Relaxed structures from a DFT study of O on Te's site at the perfect screw dislocation in CdTe (F-43m)

They can include metastable forms and reference structures, such as a clean host or a free molecule. Learned potentials proposed many of the starting structures, and made any amorphous part.

The defect in the perfect supercell (Cd288OTe287, charge -1, net moment 1 μB), relaxed in r2SCAN:
576
Lattice="24.0947 -22.7167 0 24.0947 22.7167 0 0 0 18.5481" pbc="T T T"
Te 26.773 -16.096 -0.002
Te 13.388 -12.312 0.001
Te 21.421 -12.31 -0.001
Cd 16.065 -11.363 0
Cd 24.098 -11.36 -0.001
Te 16.066 -8.521 0.001
Te 24.101 -8.518 0
Cd 10.708 -7.576 0.001
Cd 18.744 -7.571 0
Cd 26.782 -7.572 0
Te 10.706 -4.734 0
Te 18.746 -4.73 0.001
Te 26.792 -4.732 0.001
Cd 5.337 -3.792 0
Cd 13.384 -3.785 0.001
Cd 21.427 -3.782 0.001
Cd 29.478 -3.792 0.003
Te 5.348 -0.95 -0.001
Te 29.461 -0.95 0
Te 13.386 -0.944 0
Te 21.42 -0.941 0.001
Cd 8.024 0.002 -0.001
Cd 16.063 0.008 0
Cd 24.102 0 0.002
Te 8.032 2.843 -0.001
Te 16.063 2.849 -0.001
Te 24.097 2.84 0.001
Te 32.133 2.828 0
Cd 18.738 3.806 0
Cd 26.778 3.782 0.001
Cd 34.818 3.759 0.003
Te 26.774 6.623 0.001
Te 34.809 6.605 0.002
Cd 21.416 7.581 -0.001
Cd 29.454 7.565 0.002
Cd 37.483 7.561 0
Te 21.413 10.419 -0.002
Te 29.45 10.407 0.001
Cd 32.13 11.348 0.001
Cd 24.091 11.36 0.001
Te 24.086 14.198 -0.002
Te 32.127 14.19 0.001
Cd 26.763 15.141 -0.001
Cd 18.701 15.171 0.005
Te 38.793 -4.715 2.169
Cd 33.576 -3.807 2.249
Cd 36.199 -0.098 2.25
Cd 22.752 -18.937 2.317
Te 22.759 -16.094 2.317
Te 30.788 -16.093 2.317
Cd 17.402 -15.156 2.316
Cd 25.435 -15.145 2.317
Te 17.404 -12.312 2.317
Te 25.441 -12.303 2.317
Te 33.469 -12.302 2.317
Cd 20.081 -11.361 2.317
Cd 28.121 -11.354 2.315
Cd 36.143 -11.335 2.317
Te 12.049 -8.523 2.32
Te 20.084 -8.519 2.319
Te 28.127 -8.514 2.316
Te 36.153 -8.504 2.304
Cd 14.726 -7.573 2.319
Cd 22.763 -7.57 2.319
Cd 30.808 -7.565 2.313
Cd 38.84 -7.542 2.296
Te 6.684 -4.738 2.318
Te 14.726 -4.732 2.32
Te 22.768 -4.728 2.32
Te 30.863 -4.728 2.297
Cd 9.362 -3.789 2.319
Cd 17.405 -3.783 2.32
Cd 25.451 -3.788 2.321
Cd 41.475 -3.817 2.296
Te 1.322 -0.954 2.313
Te 33.492 -0.966 2.3
Te 41.486 -0.963 2.304
Te 9.367 -0.947 2.317
Te 17.403 -0.942 2.319
Te 25.442 -0.947 2.32
Cd 3.999 -0.009 2.316
Cd 12.044 0.006 2.317
Cd 20.081 0.009 2.32
Cd 28.126 -0.006 2.32
Cd 44.151 -0.011 2.317
Te 4.01 2.833 2.316
Te 12.047 2.846 2.316
Te 20.077 2.85 2.319
Te 28.116 2.836 2.321
Te 36.163 2.766 2.297
Te 44.172 2.833 2.318
Cd 6.687 3.784 2.317
Cd 14.723 3.804 2.316
Cd 22.759 3.79 2.32
Cd 30.799 3.773 2.32
Cd 38.819 3.764 2.313
Te 14.723 6.643 2.313
Te 22.754 6.63 2.319
Te 30.792 6.616 2.321
Te 38.821 6.609 2.316
Cd 9.371 7.578 2.317
Cd 17.39 7.626 2.304
Cd 25.434 7.571 2.321
Cd 33.474 7.555 2.322
Te 25.431 10.411 2.32
Te 33.468 10.398 2.321
Te 17.373 10.468 2.28
Cd 20.063 11.372 2.311
Cd 28.11 11.354 2.321
Cd 36.144 11.351 2.32
Te 20.06 14.21 2.307
Te 28.106 14.195 2.319
Cd 30.785 15.137 2.32
Cd 22.737 15.153 2.311
Te 22.694 17.99 2.28
Cd 25.379 18.921 2.305
Te 24.093 -19.88 4.637
Cd 26.769 -18.934 4.636
Te 18.744 -16.093 4.637
Te 26.773 -16.093 4.637
Cd 21.42 -15.145 4.636
Cd 29.45 -15.145 4.636
Te 13.39 -12.315 4.637
Te 21.423 -12.303 4.636
Te 29.452 -12.306 4.637
Cd 16.066 -11.363 4.636
Cd 24.102 -11.355 4.635
Cd 32.131 -11.357 4.636
Te 16.067 -8.521 4.637
Te 24.106 -8.514 4.636
Te 32.135 -8.52 4.635
Cd 10.706 -7.577 4.638
Cd 18.745 -7.57 4.638
Cd 26.787 -7.569 4.635
Cd 34.819 -7.579 4.625
Te 10.703 -4.735 4.639
Te 18.749 -4.729 4.639
Te 26.81 -4.729 4.631
Te 34.83 -4.741 4.623
Te 42.815 -4.729 4.629
Cd 5.33 -3.794 4.633
Cd 13.381 -3.786 4.638
Cd 21.43 -3.781 4.641
Cd 29.504 -3.798 4.616
Cd 37.517 -3.812 4.561
Te 5.345 -0.953 4.635
Te 29.473 -0.955 4.633
Te 37.497 -0.969 4.623
Te 13.384 -0.945 4.636
Te 21.421 -0.939 4.64
Te 45.505 -0.949 4.634
Cd 8.022 -0.005 4.636
Cd 16.061 0.008 4.637
Cd 24.105 0 4.64
Cd 32.16 -0.024 4.625
Cd 40.17 -0.013 4.625
Te 8.028 2.836 4.636
Te 16.06 2.849 4.635
Te 24.098 2.841 4.64
Te 32.143 2.82 4.633
Te 40.162 2.831 4.635
Cd 34.834 3.738 4.616
Cd 10.705 3.787 4.636
Cd 18.735 3.81 4.633
Cd 26.78 3.781 4.642
Cd 42.836 3.781 4.636
Te 10.707 6.626 4.636
Te 26.773 6.623 4.64
Te 34.816 6.588 4.631
Te 18.726 6.652 4.624
Cd 13.384 7.581 4.635
Cd 21.41 7.582 4.635
Cd 29.454 7.563 4.64
Cd 37.485 7.558 4.635
Te 13.384 10.418 4.634
Te 21.405 10.421 4.631
Te 29.449 10.405 4.64
Cd 32.13 11.345 4.642
Cd 16.059 11.377 4.629
Cd 24.084 11.364 4.634
Te 16.051 14.214 4.628
Te 24.081 14.204 4.631
Te 32.125 14.188 4.639
Cd 26.76 15.144 4.635
Cd 18.73 15.15 4.633
Te 26.743 17.984 4.625
Cd 21.398 18.926 4.63
Cd 24.085 22.712 4.635
Cd 22.754 -18.933 6.956
Te 22.758 -16.091 6.956
Te 30.788 -16.094 6.956
Cd 17.404 -15.148 6.956
Cd 25.435 -15.145 6.956
Te 17.407 -12.306 6.956
Te 25.437 -12.304 6.956
Te 33.467 -12.305 6.956
Cd 20.085 -11.357 6.956
Cd 28.116 -11.357 6.956
Te 12.049 -8.526 6.956
Te 20.088 -8.515 6.956
Te 28.121 -8.518 6.956
Te 36.144 -8.518 6.956
Cd 14.726 -7.574 6.956
Cd 22.767 -7.567 6.956
Cd 30.804 -7.574 6.956
Cd 38.818 -7.555 6.955
Te 6.673 -4.737 6.956
Te 14.726 -4.732 6.956
Te 22.782 -4.726 6.956
Te 30.817 -4.735 6.956
Te 38.801 -4.72 6.956
Cd 9.354 -3.792 6.956
Cd 17.404 -3.781 6.956
Cd 25.471 -3.79 6.955
Cd 33.505 -3.801 6.956
Cd 41.48 -3.792 6.955
Te 1.331 -0.95 6.956
Te 9.363 -0.951 6.956
Te 33.485 -0.961 6.956
Te 17.402 -0.94 6.956
Te 25.45 -0.948 6.956
Te 41.496 -0.949 6.956
Cd 4.007 -0.005 6.956
Cd 12.041 -0.001 6.956
Cd 20.079 0.016 6.956
Cd 28.136 -0.013 6.956
Cd 36.17 -0.033 6.956
Cd 44.17 -0.006 6.956
Te 4.014 2.836 6.956
Te 12.044 2.839 6.956
Te 28.125 2.83 6.956
Te 36.156 2.813 6.956
Te 44.174 2.837 6.956
Te 20.071 2.858 6.956
Cd 6.691 3.784 6.956
Cd 14.72 3.793 6.956
Cd 22.754 3.792 6.956
Cd 30.81 3.766 6.956
Cd 38.828 3.772 6.956
Te 14.721 6.631 6.956
Te 22.749 6.633 6.956
Te 30.797 6.61 6.956
Te 38.824 6.617 6.956
Cd 33.483 7.537 6.956
Cd 9.37 7.574 6.956
Cd 17.397 7.588 6.955
Cd 25.429 7.575 6.956
Te 17.39 10.427 6.955
Te 25.423 10.416 6.956
Te 33.472 10.385 6.956
Cd 36.144 11.348 6.956
Cd 12.051 11.363 6.956
Cd 20.07 11.366 6.955
Cd 28.104 11.356 6.956
Te 20.069 14.204 6.955
Te 28.101 14.197 6.956
Cd 22.745 15.147 6.955
Cd 30.78 15.139 6.956
Te 22.738 17.987 6.956
Cd 25.416 18.925 6.956
Te 24.093 -19.88 9.275
Cd 26.769 -18.934 9.275
Te 18.744 -16.093 9.275
Te 26.773 -16.093 9.275
Cd 21.42 -15.145 9.276
Cd 29.45 -15.145 9.275
Te 13.39 -12.315 9.275
Te 21.423 -12.303 9.275
Te 29.452 -12.306 9.275
Cd 16.066 -11.363 9.275
Cd 24.102 -11.355 9.276
Cd 32.131 -11.357 9.276
Te 16.067 -8.521 9.274
Te 24.106 -8.514 9.275
Te 32.136 -8.52 9.277
Cd 10.706 -7.577 9.273
Cd 18.745 -7.57 9.274
Cd 26.787 -7.569 9.277
Cd 34.82 -7.58 9.287
Te 10.703 -4.736 9.273
Te 18.749 -4.729 9.273
Te 26.81 -4.729 9.28
Te 34.829 -4.741 9.289
Te 42.815 -4.729 9.282
Cd 5.329 -3.794 9.279
Cd 13.382 -3.786 9.274
Cd 21.43 -3.781 9.27
Cd 29.504 -3.798 9.296
Te 5.344 -0.953 9.277
Te 29.472 -0.955 9.279
Te 37.497 -0.968 9.289
Te 13.384 -0.945 9.275
Te 21.422 -0.939 9.271
Te 45.505 -0.949 9.277
Cd 8.022 -0.005 9.276
Cd 16.061 0.008 9.275
Cd 24.105 0 9.271
Cd 32.16 -0.024 9.287
Cd 40.17 -0.013 9.287
Te 8.028 2.836 9.276
Te 16.06 2.849 9.276
Te 24.098 2.841 9.271
Te 32.143 2.82 9.279
Te 40.163 2.831 9.277
Cd 34.834 3.737 9.296
Cd 10.705 3.787 9.275
Cd 18.735 3.811 9.279
Cd 26.78 3.781 9.27
Cd 42.836 3.781 9.276
Te 10.707 6.625 9.275
Te 26.773 6.623 9.271
Te 34.816 6.588 9.28
Te 18.726 6.652 9.287
Cd 13.384 7.581 9.276
Cd 21.41 7.582 9.276
Cd 29.455 7.563 9.271
Cd 37.485 7.558 9.276
Te 13.384 10.418 9.277
Te 21.405 10.421 9.28
Te 29.449 10.405 9.271
Cd 32.13 11.345 9.27
Cd 16.059 11.377 9.282
Cd 24.084 11.364 9.277
Te 16.052 14.214 9.282
Te 24.081 14.204 9.28
Te 32.125 14.188 9.272
Cd 26.759 15.144 9.276
Cd 18.73 15.15 9.277
Te 26.742 17.984 9.287
Cd 21.398 18.926 9.282
Cd 24.085 22.712 9.276
Cd 37.516 -3.811 9.351
Cd 22.752 -18.937 11.594
Te 22.758 -16.094 11.594
Te 30.788 -16.093 11.595
Cd 17.402 -15.156 11.596
Cd 25.435 -15.145 11.595
Te 17.405 -12.312 11.594
Te 25.441 -12.303 11.595
Te 33.469 -12.302 11.594
Cd 20.081 -11.361 11.594
Cd 28.121 -11.355 11.596
Cd 36.143 -11.335 11.594
Te 12.049 -8.523 11.592
Te 20.084 -8.519 11.593
Te 28.127 -8.514 11.595
Te 36.153 -8.505 11.608
Cd 14.726 -7.573 11.592
Cd 22.763 -7.57 11.593
Cd 30.808 -7.565 11.599
Cd 38.84 -7.543 11.614
Te 6.684 -4.738 11.593
Te 14.726 -4.732 11.592
Te 22.768 -4.728 11.591
Te 30.863 -4.728 11.614
Cd 9.361 -3.789 11.593
Cd 17.405 -3.783 11.591
Cd 25.452 -3.788 11.59
Cd 41.475 -3.817 11.614
Te 1.321 -0.954 11.599
Te 33.492 -0.967 11.612
Te 41.486 -0.963 11.608
Te 9.367 -0.948 11.594
Te 17.403 -0.942 11.592
Te 25.443 -0.947 11.591
Cd 3.999 -0.009 11.596
Cd 12.044 0.005 11.594
Cd 20.081 0.009 11.591
Cd 28.126 -0.006 11.592
Cd 44.152 -0.011 11.594
Te 4.01 2.833 11.596
Te 12.047 2.846 11.596
Te 28.116 2.835 11.591
Te 36.163 2.766 11.615
Te 44.172 2.833 11.594
Te 20.077 2.85 11.592
Cd 6.687 3.784 11.595
Cd 14.723 3.803 11.595
Cd 22.759 3.79 11.591
Cd 30.799 3.773 11.592
Cd 38.819 3.764 11.599
Te 14.723 6.643 11.599
Te 22.754 6.63 11.592
Te 30.792 6.616 11.591
Te 38.821 6.608 11.595
Cd 9.371 7.578 11.594
Cd 17.39 7.627 11.607
Cd 25.434 7.571 11.59
Cd 33.474 7.555 11.59
Te 25.431 10.411 11.591
Te 33.468 10.398 11.591
Te 17.372 10.469 11.632
Cd 20.063 11.372 11.6
Cd 28.11 11.354 11.59
Cd 36.144 11.351 11.592
Te 20.061 14.21 11.604
Te 28.106 14.195 11.592
Cd 30.785 15.137 11.591
Cd 22.737 15.153 11.6
Te 22.693 17.99 11.632
Cd 25.378 18.92 11.607
Te 38.794 -4.715 11.742
Cd 33.575 -3.807 11.662
Cd 36.199 -0.099 11.662
Te 24.084 -19.889 13.915
Cd 26.76 -18.937 13.914
Te 18.741 -16.106 13.914
Te 26.773 -16.096 13.913
Cd 21.416 -15.153 13.914
Cd 29.45 -15.143 13.915
Te 13.388 -12.313 13.911
Te 21.421 -12.31 13.912
Te 29.461 -12.303 13.914
Cd 16.065 -11.363 13.911
Cd 24.098 -11.36 13.913
Cd 32.141 -11.35 13.918
Te 16.066 -8.521 13.911
Te 24.102 -8.518 13.912
Te 32.147 -8.512 13.916
Cd 10.708 -7.576 13.911
Cd 18.744 -7.571 13.911
Cd 26.782 -7.572 13.912
Cd 34.82 -7.549 13.942
Te 10.706 -4.734 13.911
Te 18.746 -4.73 13.911
Te 26.792 -4.732 13.91
Cd 5.337 -3.792 13.911
Cd 13.384 -3.785 13.911
Cd 21.427 -3.782 13.911
Cd 29.478 -3.792 13.909
Te 5.348 -0.95 13.913
Te 29.461 -0.95 13.912
Te 45.481 -0.962 13.916
Te 13.386 -0.944 13.912
Te 21.42 -0.941 13.911
Cd 8.024 0.001 13.912
Cd 16.063 0.008 13.911
Cd 24.102 0 13.91
Cd 32.147 -0.016 13.925
Cd 40.141 -0.025 13.941
Cd 48.158 -0.016 13.916
Te 8.032 2.842 13.913
Te 16.063 2.849 13.912
Te 24.097 2.84 13.91
Te 32.133 2.828 13.912
Te 40.157 2.816 13.916
Cd 10.707 3.8 13.913
Cd 18.738 3.806 13.911
Cd 26.778 3.782 13.91
Cd 34.818 3.759 13.909
Cd 42.831 3.766 13.918
Te 10.714 6.64 13.914
Te 18.734 6.646 13.913
Te 26.774 6.623 13.91
Te 34.809 6.605 13.91
Cd 13.388 7.607 13.916
Cd 21.416 7.581 13.912
Cd 29.454 7.565 13.909
Cd 37.483 7.561 13.911
Te 13.389 10.446 13.916
Te 21.413 10.419 13.912
Te 29.45 10.407 13.91
Cd 32.13 11.348 13.91
Cd 24.091 11.36 13.91
Te 24.086 14.198 13.913
Te 32.127 14.19 13.911
Cd 26.763 15.141 13.912
Cd 18.703 15.171 13.906
Te 26.752 17.981 13.914
Te 34.965 -4.721 13.976
Te 42.692 -4.718 14.009
Te 37.523 -1.105 13.976
Cd 16.036 11.479 13.953
Te 16.001 14.327 14.009
Cd 21.295 18.914 13.954
Cd 37.764 -3.987 14.382
Cd 22.718 -18.967 16.23
Te 22.747 -16.118 16.23
Te 30.806 -16.075 16.23
Cd 17.403 -15.153 16.23
Cd 25.422 -15.158 16.23
Te 17.404 -12.31 16.23
Te 25.434 -12.315 16.23
Te 33.515 -12.256 16.23
Cd 20.082 -11.361 16.23
Cd 28.113 -11.362 16.23
Cd 36.193 -11.241 16.23
Te 12.049 -8.523 16.23
Te 20.084 -8.519 16.23
Te 28.119 -8.521 16.23
Te 36.26 -8.394 16.23
Cd 14.726 -7.573 16.23
Cd 22.762 -7.57 16.23
Cd 30.8 -7.572 16.23
Cd 38.819 -6.986 16.228
Te 6.684 -4.737 16.23
Te 14.726 -4.732 16.23
Te 22.767 -4.729 16.23
Te 30.814 -4.734 16.23
O 38.819 -4.733 16.231
Cd 40.943 -3.982 16.228
Cd 9.362 -3.788 16.23
Cd 17.405 -3.783 16.23
Cd 25.451 -3.788 16.23
Cd 33.505 -3.82 16.23
Te 41.418 -1.101 16.23
Te 1.326 -0.952 16.23
Te 33.49 -0.966 16.23
Te 9.368 -0.947 16.23
Te 17.403 -0.942 16.23
Te 25.439 -0.947 16.23
Cd 44.08 -0.089 16.23
Cd 4.003 -0.002 16.23
Cd 12.045 0.006 16.23
Cd 20.081 0.009 16.23
Cd 28.122 -0.006 16.23
Cd 36.185 -0.029 16.23
Te 4.018 2.84 16.23
Te 12.048 2.846 16.23
Te 28.115 2.836 16.23
Te 36.15 2.812 16.23
Te 44.143 2.773 16.23
Te 20.077 2.85 16.23
Cd 6.694 3.8 16.23
Cd 14.724 3.803 16.23
Cd 22.758 3.789 16.23
Cd 30.797 3.777 16.23
Cd 38.821 3.771 16.23
Te 14.724 6.643 16.23
Te 22.756 6.628 16.23
Te 30.791 6.619 16.23
Te 38.821 6.615 16.23
Cd 9.387 7.619 16.23
Cd 17.396 7.61 16.23
Cd 25.435 7.572 16.23
Cd 33.473 7.554 16.23
Te 17.393 10.45 16.23
Te 25.432 10.411 16.23
Te 33.469 10.399 16.23
Cd 20.075 11.383 16.229
Cd 28.11 11.354 16.23
Cd 36.144 11.352 16.23
Te 20.056 14.214 16.23
Te 28.108 14.194 16.23
Cd 22.732 15.139 16.229
Cd 30.786 15.139 16.23
Te 22.719 17.979 16.23
Cd 25.397 18.924 16.23
Cd 37.763 -3.986 18.078
Te 42.693 -4.717 18.449
Te 16 14.327 18.448
Te 24.084 -19.889 18.545
Cd 26.76 -18.938 18.545
Te 18.741 -16.106 18.546
Cd 21.416 -15.153 18.546
Cd 29.45 -15.143 18.545
Te 29.461 -12.303 18.546
Cd 32.141 -11.349 18.542
Te 32.148 -8.511 18.544
Cd 34.821 -7.549 18.518
Te 34.966 -4.721 18.483
Te 37.523 -1.104 18.483
Te 45.481 -0.962 18.543
Cd 32.147 -0.016 18.535
Cd 40.141 -0.026 18.518
Cd 48.158 -0.016 18.543
Te 40.157 2.815 18.544
Cd 10.707 3.8 18.546
Cd 42.831 3.766 18.542
Te 10.714 6.641 18.545
Te 18.734 6.646 18.546
Cd 13.388 7.607 18.543
Te 13.389 10.447 18.543
Cd 16.037 11.479 18.506
Te 26.752 17.981 18.546
Cd 21.296 18.914 18.507
